Relaxed structures from a DFT study of Ge on As's site at the coherent twin boundary on (111) in BAs (F-43m); a rotation twin

They can include metastable forms, forms that only their symmetry keeps from distorting, and reference structures, such as a clean host or a free molecule. Many lattices were held, and may come from another functional. Learned potentials proposed many of the starting structures, and made any amorphous part.

A periodic cell with the fault and a point defect at one site (143 As, 144 B and 1 Ge atoms, charge -1), relaxed in r2SCAN:
288
Lattice="10.1538 -5.8623 0 0 11.7246 0 0 0 33.2042" pbc="T T T"
As 5.077 -2.929 2.056
As 8.465 -2.933 2.056
As 0.002 0 2.058
As 3.385 0.011 2.053
As 6.768 0 2.057
As 1.703 2.924 2.053
As 5.067 2.925 2.053
As 8.459 2.929 2.056
As 0.003 5.86 2.056
As 3.385 5.86 2.057
As 6.766 5.859 2.057
As 1.693 8.796 2.056
B 6.77 -3.909 2.743
B 1.697 -0.975 2.746
B 5.074 -0.975 2.746
B 8.462 -0.978 2.743
B 0.004 1.955 2.747
B 3.385 1.953 2.74
B 6.765 1.955 2.746
B 1.693 4.88 2.746
B 5.076 4.88 2.746
B 8.461 4.885 2.744
B 0.001 7.816 2.743
B 3.385 7.816 2.743
As 6.769 -3.909 4.817
As 1.686 -0.968 4.822
As 5.083 -0.969 4.822
As 8.464 -0.979 4.817
As 0.005 1.944 4.823
As 6.764 1.944 4.822
Ge 3.385 1.954 4.814
As 1.703 4.885 4.822
As 5.066 4.885 4.822
As 8.458 4.884 4.818
As 0 7.816 4.817
As 3.384 7.819 4.817
B 8.457 -4.884 5.499
B 6.77 -1.959 5.499
B 3.385 -1.95 5.5
B 1.691 0.976 5.503
B 5.078 0.976 5.502
B 8.465 0.979 5.499
B 0.004 3.905 5.5
B 3.384 3.909 5.503
B 6.765 3.905 5.5
B 1.689 6.841 5.499
B 5.08 6.841 5.499
B -0.001 9.766 5.499
As 3.384 -1.952 7.573
As 6.769 -1.954 7.574
As 1.687 0.974 7.564
As 5.082 0.973 7.564
As 8.46 0.975 7.574
As 0.002 3.906 7.573
As 3.384 3.913 7.563
As 6.766 3.906 7.573
As 10.152 3.909 7.574
As 1.693 6.838 7.573
As 5.075 6.838 7.573
As 8.462 6.837 7.574
B 5.076 -2.932 8.265
B 8.461 -2.932 8.266
B 0.001 0 8.273
B 3.384 0.004 8.262
B 6.767 0 8.273
B 1.695 2.928 8.262
B 5.072 2.928 8.262
B 8.461 2.93 8.265
B 0 5.861 8.265
B 3.384 5.859 8.272
B 6.768 5.861 8.265
B 1.691 8.793 8.265
As 5.076 -2.931 10.36
As 8.461 -2.932 10.36
As 3.383 0.001 10.356
As 6.77 -0.002 10.363
As 1.692 2.93 10.356
As 5.075 2.93 10.356
As 8.46 2.929 10.36
As 0 5.861 10.36
As 3.384 5.864 10.362
As 6.768 5.862 10.36
As 10.151 5.86 10.363
As 1.691 8.793 10.36
B 3.383 -1.953 11.057
B 6.769 -1.955 11.06
B 1.691 0.977 11.058
B 5.076 0.976 11.057
B 8.461 0.975 11.06
B 0 3.906 11.057
B 3.383 3.908 11.058
B 6.767 3.907 11.057
B 10.152 3.907 11.06
B 1.691 6.839 11.059
B 5.076 6.839 11.06
B 8.459 6.838 11.06
As 3.384 -1.954 13.125
As 6.768 -1.956 13.127
As 1.691 0.977 13.126
As 5.076 0.976 13.125
As 8.462 0.976 13.127
As -0.001 3.907 13.126
As 3.383 3.907 13.126
As 6.768 3.907 13.126
As 10.153 3.907 13.127
As 1.691 6.839 13.127
As 5.076 6.839 13.127
As 8.46 6.839 13.127
B 10.152 -3.909 13.819
B 5.076 -0.978 13.818
B 8.461 -0.978 13.819
B 3.384 1.953 13.819
B 6.768 1.953 13.819
B 1.691 4.884 13.819
B 5.076 4.884 13.819
B 8.46 4.884 13.819
B -0.001 7.815 13.82
B 3.383 7.816 13.819
B 6.768 7.815 13.821
B 1.691 10.747 13.818
As 6.768 -3.909 15.891
As 1.692 -0.977 15.89
As 5.076 -0.977 15.89
As 8.461 -0.978 15.891
As -0.001 1.953 15.891
As 3.384 1.953 15.891
As 6.769 1.954 15.891
As 1.692 4.885 15.891
As 5.076 4.885 15.891
As 8.46 4.885 15.891
As 0 7.816 15.891
As 3.384 7.816 15.891
B 5.076 -2.932 16.583
B 8.46 -2.932 16.584
B 3.384 -0.001 16.583
B 6.769 -0.001 16.583
B 1.691 2.93 16.583
B 5.076 2.93 16.583
B 8.461 2.93 16.583
B -0.001 5.862 16.584
B 3.384 5.862 16.583
B 6.768 5.862 16.584
B 10.153 5.861 16.583
B 1.691 8.793 16.584
As 5.077 -2.931 18.655
As 8.461 -2.931 18.656
As 0 0 18.656
As 3.384 0 18.655
As 6.769 0 18.655
As 1.692 2.931 18.655
As 5.077 2.931 18.655
As 8.461 2.931 18.655
As 0 5.862 18.656
As 3.384 5.862 18.655
As 6.769 5.862 18.656
As 1.692 8.794 18.656
B 8.461 -4.886 19.348
B 3.384 -1.954 19.348
B 6.769 -1.954 19.348
B 1.692 0.977 19.347
B 5.077 0.977 19.347
B 8.461 0.977 19.347
B 0 3.908 19.348
B 3.384 3.908 19.347
B 6.769 3.908 19.348
B 1.692 6.839 19.348
B 5.076 6.839 19.347
B -0.001 9.77 19.348
As 8.462 -4.885 21.42
As 3.385 -1.954 21.42
As 6.769 -1.954 21.42
As 1.693 0.977 21.42
As 5.077 0.977 21.419
As 8.462 0.977 21.419
As 0 3.908 21.42
As 3.385 3.908 21.42
As 6.769 3.908 21.42
As 1.692 6.839 21.42
As 5.077 6.839 21.419
As 0 9.77 21.42
B 6.769 -3.908 22.112
B 1.692 -0.977 22.112
B 5.077 -0.977 22.111
B 8.462 -0.977 22.111
B 0 1.954 22.111
B 3.385 1.954 22.112
B 6.769 1.954 22.11
B 1.693 4.885 22.111
B 5.077 4.885 22.111
B 8.462 4.885 22.111
B 0 7.816 22.111
B 3.385 7.816 22.111
As 6.77 -3.908 24.183
As 1.693 -0.977 24.183
As 5.077 -0.977 24.182
As 8.462 -0.977 24.182
As 0.001 1.954 24.182
As 3.385 1.954 24.183
As 6.77 1.954 24.181
As 1.693 4.885 24.182
As 5.077 4.885 24.182
As 8.463 4.885 24.182
As 0 7.817 24.183
As 3.385 7.816 24.182
B 5.077 -2.931 24.875
B 8.462 -2.931 24.874
B 0.001 0 24.875
B 3.385 0 24.875
B 6.769 0 24.874
B 1.693 2.931 24.875
B 5.078 2.931 24.874
B 8.462 2.931 24.875
B 0 5.862 24.874
B 3.385 5.862 24.874
B 6.77 5.862 24.874
B 1.693 8.793 24.875
As 5.077 -2.932 26.968
As 8.462 -2.931 26.968
As 0.001 0 26.968
As 3.385 0 26.969
As 6.769 0 26.968
As 1.693 2.931 26.969
As 5.078 2.931 26.968
As 8.462 2.931 26.969
As 0 5.862 26.968
As 3.385 5.862 26.968
As 6.77 5.862 26.968
As 1.693 8.793 26.968
B 6.77 -3.908 27.664
B 1.693 -0.977 27.664
B 5.078 -0.977 27.664
B 8.461 -0.976 27.663
B 0.001 1.954 27.665
B 3.386 1.954 27.665
B 6.77 1.954 27.664
B 1.693 4.886 27.664
B 5.078 4.886 27.664
B 8.463 4.886 27.664
B 0.001 7.816 27.664
B 3.385 7.815 27.664
As 6.77 -3.909 29.734
As 1.693 -0.977 29.734
As 5.077 -0.978 29.734
As 8.46 -0.978 29.732
As 0.001 1.954 29.734
As 3.385 1.954 29.735
As 6.769 1.954 29.734
As 1.692 4.884 29.733
As 5.078 4.884 29.733
As 8.463 4.885 29.733
As 0 7.815 29.734
As 3.385 7.814 29.733
B 8.463 -4.886 30.424
B 6.769 -1.955 30.424
B 10.152 -1.953 30.422
B 1.693 0.977 30.425
B 5.077 0.977 30.425
B 8.461 0.976 30.423
B 3.385 3.909 30.425
B 6.772 3.909 30.422
B 1.693 6.838 30.424
B 5.078 6.838 30.424
B 0.001 9.77 30.424
B 3.385 9.767 30.422
As 8.462 -4.886 32.498
As 6.769 -1.954 32.497
As 1.694 0.977 32.498
As 5.076 0.978 32.498
As 8.461 0.976 32.497
As -0.001 3.908 32.493
As 3.385 3.907 32.498
As 6.77 3.908 32.493
As 1.693 6.838 32.497
As 5.077 6.838 32.497
As 0.001 9.77 32.497
As 3.385 9.769 32.493
B 5.077 -2.932 33.186
B 8.462 -2.931 33.186
B 0.001 0 33.188
B 3.385 -0.007 33.186
B 6.769 0 33.187
B 1.686 2.934 33.186
B 5.083 2.935 33.186
B 8.462 2.931 33.186
B 0 5.862 33.186
B 3.385 5.861 33.187
B 6.77 5.862 33.186
B 1.694 8.793 33.186

A periodic cell with the fault and a point defect at one site (143 As, 144 B and 1 Ge atoms, charge -1), relaxed in r2SCAN:
288
Lattice="10.1538 -5.8623 0 0 11.7246 0 0 0 33.2042" pbc="T T T"
As 5.076 -2.931 2.054
As 8.461 -2.931 2.054
As -0.001 0 2.055
As 3.384 0 2.054
As 6.769 0 2.055
As 1.692 2.931 2.054
As 5.077 2.931 2.054
As 8.461 2.931 2.054
As -0.001 5.862 2.054
As 3.384 5.862 2.055
As 6.768 5.862 2.054
As 1.692 8.793 2.054
B 6.769 -3.909 2.745
B 1.692 -0.977 2.746
B 5.077 -0.977 2.746
B 8.461 -0.977 2.746
B 0 1.954 2.746
B 3.384 1.954 2.746
B 6.769 1.954 2.746
B 1.692 4.885 2.746
B 5.076 4.885 2.746
B 8.461 4.885 2.746
B 0 7.816 2.745
B 3.384 7.816 2.746
As 6.769 -3.909 4.817
As 1.692 -0.977 4.818
As 5.076 -0.977 4.819
As 8.461 -0.977 4.818
As -0.001 1.954 4.818
As 3.384 1.954 4.819
As 6.769 1.954 4.819
As 1.692 4.885 4.818
As 5.076 4.885 4.818
As 8.461 4.885 4.818
As -0.001 7.816 4.817
As 3.384 7.816 4.818
B 8.461 -4.885 5.509
B 3.384 -1.954 5.509
B 6.769 -1.955 5.508
B 1.692 0.977 5.509
B 5.077 0.977 5.51
B 8.462 0.977 5.509
B 0 3.908 5.509
B 3.384 3.908 5.51
B 6.769 3.908 5.509
B 1.692 6.84 5.508
B 5.077 6.84 5.509
B 0 9.77 5.509
As 8.46 -4.886 7.58
As 3.384 -1.954 7.581
As 6.77 -1.955 7.58
As 1.692 0.977 7.581
As 5.077 0.977 7.581
As 8.462 0.976 7.58
As 0 3.908 7.581
As 3.384 3.909 7.581
As 6.769 3.908 7.581
As 10.153 3.907 7.58
As 1.692 6.84 7.58
As 5.077 6.84 7.58
B 5.077 -2.931 8.272
B 8.462 -2.932 8.272
B 3.384 0 8.273
B 6.771 -0.001 8.27
B 1.692 2.931 8.273
B 5.077 2.932 8.273
B 8.461 2.93 8.272
B 0.001 5.862 8.273
B 3.385 5.865 8.27
B 6.769 5.862 8.273
B 10.152 5.861 8.27
B 1.692 8.794 8.272
As 5.078 -2.931 10.367
As 8.463 -2.931 10.367
As 0 -0.001 10.363
As 3.385 0.001 10.367
As 6.771 -0.001 10.363
As 1.694 2.93 10.368
As 5.077 2.93 10.368
As 8.462 2.931 10.367
As 0.001 5.862 10.368
As 3.386 5.864 10.363
As 6.769 5.862 10.368
As 1.693 8.794 10.367
B 8.462 -4.886 11.061
B 3.385 -1.954 11.062
B 6.77 -1.954 11.061
B 1.687 0.973 11.06
B 5.083 0.973 11.06
B 8.462 0.976 11.061
B 0.001 3.908 11.062
B 3.385 3.915 11.06
B 6.769 3.907 11.062
B 1.694 6.84 11.061
B 5.077 6.84 11.061
B 0 9.771 11.061
As 8.466 -4.885 13.132
As 3.385 -1.953 13.133
As 6.768 -1.952 13.133
As 1.704 0.983 13.129
As 5.068 0.983 13.129
As 8.46 0.978 13.132
As 0.003 3.907 13.133
As 3.386 3.896 13.128
As 6.769 3.907 13.133
As 1.694 6.836 13.133
As 5.078 6.836 13.133
As 0.004 9.772 13.132
B 6.77 -3.908 13.819
B 1.694 -0.973 13.822
B 5.077 -0.973 13.822
B 8.462 -0.977 13.819
B 0.005 1.952 13.822
B 3.386 1.954 13.817
B 6.766 1.952 13.822
B 1.697 4.882 13.822
B 5.074 4.882 13.822
B 8.463 4.885 13.82
B 0.001 7.816 13.819
B 3.386 7.816 13.819
As 6.771 -3.909 15.893
As 1.704 -0.977 15.898
As 5.068 -0.978 15.898
As 8.46 -0.975 15.893
As 0.006 1.963 15.898
Ge 3.386 1.954 15.892
As 6.765 1.963 15.898
As 1.688 4.876 15.898
As 5.084 4.877 15.898
As 8.465 4.886 15.894
As 0.001 7.816 15.894
As 3.385 7.814 15.893
B 5.082 -2.934 16.576
B 8.459 -2.933 16.576
B 0.005 0.002 16.576
B 3.386 -0.002 16.58
B 6.766 0.002 16.576
B 1.692 2.931 16.581
B 5.079 2.932 16.581
B 8.466 2.928 16.576
B 0.001 5.866 16.576
B 3.385 5.858 16.576
B 6.77 5.866 16.576
B 1.689 8.791 16.576
As 3.386 -0.006 18.643
As 1.688 2.934 18.643
As 5.083 2.934 18.643
As 5.077 -2.931 18.652
As 8.463 -2.93 18.652
As 0.003 0.001 18.651
As 6.768 0.001 18.65
As 8.462 2.932 18.652
As 0.001 5.861 18.652
As 3.386 5.859 18.65
As 6.771 5.861 18.652
As 1.695 8.793 18.652
B 8.463 -4.886 19.342
B 3.386 -1.953 19.349
B 6.77 -1.955 19.342
B 1.697 0.978 19.339
B 5.075 0.979 19.339
B 8.462 0.976 19.342
B 0.003 3.907 19.35
B 3.385 3.904 19.339
B 1.694 6.839 19.342
B 5.078 6.839 19.342
B 0.001 9.77 19.342
B 6.769 3.907 19.35
As 8.463 -4.886 21.415
As 6.769 -1.954 21.415
As 10.152 -1.953 21.418
As 1.693 0.977 21.411
As 5.077 0.977 21.411
As 8.462 0.977 21.415
As 3.385 3.907 21.411
As 6.772 3.909 21.418
As 1.693 6.838 21.415
As 5.078 6.838 21.415
As 0.001 9.771 21.415
As 3.385 9.767 21.418
B 6.77 -3.909 22.107
B 1.693 -0.977 22.107
B 5.077 -0.977 22.108
B 8.461 -0.977 22.11
B 0.001 1.954 22.107
B 3.385 1.954 22.105
B 6.769 1.953 22.107
B 1.693 4.884 22.107
B 5.077 4.884 22.107
B 8.463 4.886 22.11
B 0 7.816 22.107
B 3.385 7.815 22.11
As 6.77 -3.909 24.178
As 1.693 -0.977 24.178
As 5.077 -0.977 24.178
As 8.461 -0.977 24.179
As 0.001 1.954 24.178
As 3.385 1.954 24.176
As 6.769 1.954 24.178
As 1.693 4.885 24.178
As 5.077 4.885 24.178
As 8.463 4.886 24.18
As 0 7.816 24.178
As 3.385 7.815 24.18
B 5.077 -2.932 24.872
B 8.462 -2.931 24.872
B 0.001 0 24.873
B 3.385 0 24.871
B 6.769 0 24.873
B 1.693 2.93 24.871
B 5.077 2.93 24.872
B 8.462 2.931 24.872
B 0 5.862 24.872
B 3.385 5.861 24.873
B 6.769 5.862 24.872
B 1.693 8.793 24.872
As 5.077 -2.932 26.966
As 8.461 -2.932 26.966
As 0 0 26.966
As 3.385 0 26.965
As 6.769 0 26.966
As 1.692 2.931 26.965
As 5.077 2.931 26.965
As 8.462 2.931 26.965
As 0 5.862 26.965
As 3.384 5.861 26.966
As 6.769 5.862 26.965
As 1.692 8.793 26.965
B 6.769 -3.909 27.663
B 1.693 -0.978 27.663
B 5.077 -0.978 27.663
B 8.461 -0.977 27.663
B 0 1.954 27.663
B 3.385 1.954 27.663
B 6.769 1.954 27.663
B 1.692 4.885 27.663
B 5.077 4.885 27.663
B 8.462 4.885 27.663
B 0 7.816 27.663
B 3.385 7.816 27.663
As 6.769 -3.909 29.731
As 1.692 -0.978 29.731
As 5.076 -0.977 29.731
As 8.461 -0.977 29.731
As -0.001 1.954 29.731
As 3.384 1.954 29.731
As 6.769 1.954 29.731
As 1.692 4.885 29.731
As 5.076 4.885 29.731
As 8.461 4.885 29.731
As -0.001 7.816 29.731
As 3.384 7.816 29.731
B 8.461 -4.886 30.423
B 3.384 -1.954 30.423
B 6.769 -1.954 30.423
B 1.692 0.977 30.423
B 5.076 0.977 30.423
B 8.461 0.977 30.423
B -0.001 3.908 30.423
B 3.384 3.908 30.423
B 6.769 3.908 30.423
B 1.692 6.839 30.423
B 5.076 6.839 30.423
B 0 9.77 30.423
As 8.461 -4.886 32.495
As 3.384 -1.954 32.495
As 6.768 -1.954 32.495
As 1.692 0.977 32.495
As 5.076 0.977 32.494
As 8.461 0.977 32.495
As -0.001 3.908 32.495
As 3.384 3.908 32.495
As 6.768 3.908 32.495
As 1.691 6.839 32.495
As 5.076 6.839 32.495
As -0.001 9.77 32.495
B 5.076 -2.931 33.186
B 8.461 -2.931 33.186
B -0.001 0 33.186
B 3.384 0 33.186
B 6.769 0 33.186
B 1.692 2.931 33.186
B 5.076 2.931 33.186
B 8.461 2.931 33.186
B -0.001 5.862 33.186
B 3.384 5.862 33.187
B 6.769 5.862 33.186
B 1.692 8.793 33.186

A periodic cell with the fault and a point defect at one site (143 As, 144 B and 1 Ge atoms, charge -1), relaxed in r2SCAN:
288
Lattice="10.1538 -5.8623 0 0 11.7246 0 0 0 33.2042" pbc="T T T"
As 5.08 -2.933 2.054
As 8.473 -2.931 2.059
Ge 0.001 0 2.053
As 3.381 -0.01 2.059
As 6.77 0 2.054
As 1.683 2.931 2.059
As 5.076 2.929 2.055
As 8.457 2.94 2.059
As 0.001 5.865 2.054
As 3.386 5.862 2.054
As 6.775 5.853 2.059
As 1.699 8.802 2.059
B 6.774 -3.911 2.737
B 1.695 -0.978 2.741
B 5.082 -0.975 2.737
B 8.459 -0.975 2.737
B 6.77 1.95 2.737
B 0.001 1.955 2.742
B 3.382 1.952 2.737
B 1.697 4.887 2.737
B 5.074 4.887 2.737
B 8.461 4.884 2.741
B 0.001 7.821 2.737
B 3.386 7.812 2.737
As 6.772 -3.91 4.811
As 1.698 -0.98 4.803
As 5.077 -0.978 4.813
As 8.463 -0.977 4.813
As 0 1.96 4.803
As 3.383 1.953 4.811
As 6.769 1.955 4.813
As 1.692 4.885 4.813
As 5.078 4.884 4.813
As 8.456 4.882 4.803
As 0 7.819 4.811
As 3.386 7.817 4.813
B 8.466 -4.887 5.499
B 3.384 -1.953 5.51
B 6.77 -1.954 5.503
B 1.689 0.975 5.499
B 5.077 0.977 5.503
B 8.462 0.977 5.503
B 0.001 3.906 5.51
B 3.385 3.908 5.503
B 6.771 3.909 5.51
B 1.693 6.84 5.503
B 5.078 6.839 5.503
B 0 9.775 5.499
As 8.462 -4.885 7.57
As 3.387 -1.955 7.577
As 6.77 -1.954 7.574
As 1.692 0.977 7.57
As 5.076 0.977 7.575
As 8.461 0.978 7.574
As 0 3.912 7.577
As 3.384 3.908 7.574
As 6.766 3.907 7.577
As 1.692 6.841 7.575
As 5.077 6.839 7.574
As 0 9.771 7.57
B 5.078 -2.932 8.271
B 8.462 -2.931 8.268
B 0 0 8.266
B 3.384 0 8.268
B 6.769 0 8.268
B 1.692 2.931 8.268
B 5.075 2.931 8.271
B 8.462 2.933 8.268
B 0 5.864 8.271
B 3.384 5.863 8.268
B 6.77 5.862 8.268
B 1.692 8.795 8.268
As 5.078 -2.931 10.363
As 8.461 -2.93 10.362
As 0 0.001 10.36
As 3.384 0.001 10.362
As 6.769 0.001 10.362
As 1.692 2.932 10.361
As 5.076 2.931 10.363
As 8.461 2.932 10.361
As 0 5.864 10.363
As 3.384 5.863 10.362
As 6.769 5.863 10.361
As 1.692 8.794 10.361
B 8.461 -4.885 11.059
B 3.384 -1.954 11.059
B 6.769 -1.953 11.06
B 1.691 0.978 11.059
B 5.076 0.977 11.06
B 8.461 0.978 11.06
B -0.001 3.909 11.06
B 3.384 3.909 11.06
B 6.769 3.909 11.06
B 1.692 6.84 11.06
B 5.077 6.839 11.06
B 0 9.772 11.059
As 8.461 -4.885 13.128
As 3.384 -1.953 13.128
As 6.769 -1.953 13.128
As 1.692 0.978 13.128
As 5.077 0.977 13.128
As 8.461 0.978 13.128
As 0 3.909 13.128
As 3.384 3.909 13.128
As 6.769 3.909 13.128
As 1.692 6.84 13.128
As 5.077 6.84 13.128
As 0 9.772 13.127
B 6.769 -3.908 13.82
B 1.692 -0.976 13.82
B 5.077 -0.977 13.82
B 8.461 -0.976 13.82
B -0.001 1.955 13.82
B 3.384 1.955 13.82
B 6.769 1.955 13.82
B 1.692 4.886 13.82
B 5.076 4.886 13.82
B 8.461 4.886 13.82
B 0 7.817 13.82
B 3.384 7.817 13.82
As 6.769 -3.907 15.892
As 1.692 -0.976 15.892
As 5.077 -0.976 15.892
As 8.461 -0.976 15.892
As 0 1.955 15.892
As 3.384 1.955 15.892
As 6.769 1.955 15.892
As 1.692 4.886 15.892
As 5.076 4.886 15.892
As 8.461 4.886 15.892
As 0 7.817 15.892
As 3.384 7.817 15.892
B 5.077 -2.931 16.584
B 8.461 -2.93 16.584
B -0.001 0.001 16.584
B 3.384 0.001 16.584
B 6.769 0.001 16.584
B 1.692 2.932 16.584
B 5.076 2.932 16.584
B 8.461 2.932 16.584
B 0 5.863 16.584
B 3.384 5.863 16.584
B 6.769 5.863 16.584
B 1.692 8.794 16.584
As 5.077 -2.93 18.656
As 8.461 -2.93 18.656
As 0 0.001 18.656
As 3.384 0.001 18.656
As 6.769 0.001 18.656
As 1.692 2.932 18.656
As 5.077 2.932 18.656
As 8.461 2.932 18.656
As 0 5.863 18.656
As 3.384 5.863 18.656
As 6.769 5.863 18.656
As 1.692 8.795 18.656
B 8.461 -4.885 19.348
B 3.384 -1.953 19.348
B 6.769 -1.953 19.348
B 1.692 0.978 19.348
B 5.076 0.978 19.348
B 8.461 0.978 19.348
B 0 3.909 19.348
B 3.384 3.909 19.348
B 6.769 3.909 19.348
B 1.692 6.84 19.348
B 5.077 6.84 19.348
B 0 9.771 19.348
As 8.462 -4.885 21.421
As 3.385 -1.953 21.42
As 6.769 -1.953 21.42
As 1.692 0.978 21.42
As 5.077 0.978 21.42
As 8.462 0.978 21.42
As 0 3.909 21.42
As 3.385 3.909 21.42
As 6.769 3.909 21.42
As 1.693 6.84 21.42
As 5.077 6.84 21.42
As 0 9.771 21.421
B 6.769 -3.908 22.112
B 1.692 -0.976 22.112
B 5.077 -0.976 22.111
B 8.461 -0.977 22.111
B 0 1.954 22.112
B 3.385 1.955 22.111
B 6.769 1.955 22.111
B 1.693 4.886 22.111
B 5.077 4.886 22.111
B 8.462 4.886 22.112
B 0 7.817 22.111
B 3.385 7.817 22.111
As 6.77 -3.908 24.183
As 1.693 -0.977 24.183
As 5.077 -0.976 24.182
As 8.462 -0.977 24.182
As 0.001 1.954 24.183
As 3.386 1.955 24.183
As 6.77 1.954 24.183
As 1.693 4.885 24.182
As 5.078 4.886 24.182
As 8.462 4.885 24.183
As 0.001 7.816 24.183
As 3.385 7.817 24.182
B 5.077 -2.93 24.874
B 8.462 -2.931 24.875
B 0.001 0 24.876
B 3.385 0 24.875
B 6.77 0 24.875
B 1.693 2.931 24.875
B 5.078 2.932 24.874
B 8.462 2.931 24.875
B 0.001 5.861 24.874
B 3.385 5.862 24.875
B 6.77 5.863 24.875
B 1.693 8.793 24.875
As 5.077 -2.931 26.967
As 8.462 -2.932 26.969
As 0.001 0 26.97
As 3.386 0 26.969
As 6.77 0 26.969
As 1.694 2.931 26.969
As 5.079 2.932 26.968
As 8.463 2.931 26.969
As 0.001 5.861 26.967
As 3.386 5.862 26.969
As 6.77 5.863 26.969
As 1.693 8.793 26.969
B 6.768 -3.907 27.662
B 1.694 -0.977 27.665
B 5.078 -0.977 27.664
B 8.463 -0.978 27.664
B 0.001 1.955 27.665
B 3.388 1.955 27.662
B 6.771 1.954 27.664
B 1.694 4.885 27.664
B 5.078 4.885 27.664
B 8.462 4.885 27.665
B 0.001 7.814 27.662
B 3.385 7.816 27.664
As 6.769 -3.908 29.731
As 1.693 -0.977 29.735
As 5.078 -0.977 29.735
As 8.463 -0.978 29.735
As 0.001 1.953 29.735
As 3.387 1.954 29.731
As 6.771 1.954 29.735
As 1.693 4.884 29.735
As 5.079 4.885 29.735
As 8.464 4.885 29.735
As 0.001 7.815 29.731
As 3.385 7.816 29.735
B 8.457 -4.882 30.423
B 3.385 -1.954 30.424
B 6.77 -1.955 30.423
B 1.7 0.98 30.423
B 5.078 0.977 30.423
B 8.463 0.976 30.423
B 0.001 3.907 30.424
B 3.387 3.908 30.423
B 6.771 3.908 30.424
B 1.693 6.839 30.423
B 5.078 6.84 30.423
B 0.001 9.763 30.422
As 8.473 -4.892 32.494
As 3.384 -1.954 32.499
As 6.773 -1.957 32.498
As 1.683 0.971 32.494
As 5.075 0.975 32.498
As 8.463 0.98 32.498
As 0.001 3.906 32.498
As 3.384 3.906 32.498
As 6.772 3.909 32.499
As 1.693 6.842 32.498
As 5.081 6.837 32.498
As 0.001 9.782 32.494
B 5.078 -2.932 33.184
B 8.463 -2.936 33.187
B 0.001 -0.001 33.182
B 3.382 0.001 33.187
B 6.771 -0.001 33.184
B 1.693 2.926 33.187
B 5.078 2.931 33.185
B 8.467 2.934 33.187
B 0.001 5.862 33.184
B 3.386 5.862 33.184
B 6.775 5.864 33.187
B 1.69 8.796 33.187
